Relaxed point defects in CuCd2GaTe4 (I-4)

Each is one defect in a periodic cell, named by the atoms that it adds and removes. Nearby atoms may have rearranged, and its site needn't be the most stable one. Unless it was free, the lattice is the bulk crystal's, which may come from another functional.

One Cu vacancy (Cd16Cu7Ga8Te32), relaxed in r2SCAN+rVV10:
63
Lattice="-12.5698 0 0 0 -12.5698 0 18.8547 18.8547 12.3562" pbc="T T T"
Cu -12.57 -6.285 -0.001
Cu -6.285 -6.285 0
Cu -6.285 0 0.001
Cd -9.471 -9.479 0.063
Cd -3.098 -3.09 0.063
Te -1.254 -1.502 1.436
Te 1.254 1.502 1.436
Te -7.661 -7.849 1.499
Te -1.385 -7.835 1.507
Te -4.909 -4.721 1.499
Te 1.385 -4.734 1.507
Te -7.691 -1.54 1.502
Te -4.879 1.54 1.502
Cd -3.066 -0.053 3.025
Cd 3.066 0.053 3.025
Cd -3.156 -6.291 3.078
Cd 3.156 -6.278 3.078
Ga -6.293 -3.122 3.084
Ga -0.049 -3.136 3.069
Ga -6.277 3.122 3.084
Ga 0.049 3.136 3.069
Te 1.592 -1.77 4.65
Te -1.592 1.77 4.65
Te -1.611 -4.534 4.677
Te 4.698 -4.517 4.677
Te -4.676 -1.746 4.655
Te 4.676 1.746 4.655
Te -4.698 4.517 4.677
Te 1.611 4.534 4.677
Cu 3.142 -3.129 6.175
Cd 0 0 6.151
Cd 6.285 0 6.178
Cu -3.142 3.129 6.175
Cu 3.156 3.143 6.181
Cd 0 6.285 6.178
Cd 6.285 6.285 6.205
Cu 9.414 9.427 6.181
Te 1.768 1.586 7.679
Te 8.031 1.609 7.701
Te 4.515 4.693 7.706
Te 10.819 4.674 7.679
Te 1.751 7.896 7.679
Te 8.055 7.877 7.706
Te 4.539 10.96 7.701
Te 10.802 10.983 7.679
Cd 12.576 3.129 9.278
Cd 6.338 3.219 9.331
Ga 9.421 6.236 9.287
Ga 3.148 6.334 9.287
Cd 6.232 9.351 9.331
Cd 12.563 9.441 9.278
Ga 3.163 12.578 9.273
Ga 9.406 12.562 9.273
Te 14.12 4.9 10.849
Te 11.019 7.67 10.849
Te 7.787 5.03 10.92
Te 4.783 7.539 10.92
Te 7.824 11.164 10.855
Te 14.134 11.194 10.857
Te 11.005 13.946 10.857
Te 4.745 13.976 10.855
Cd 15.764 9.383 12.293
Cd 9.375 15.756 12.293
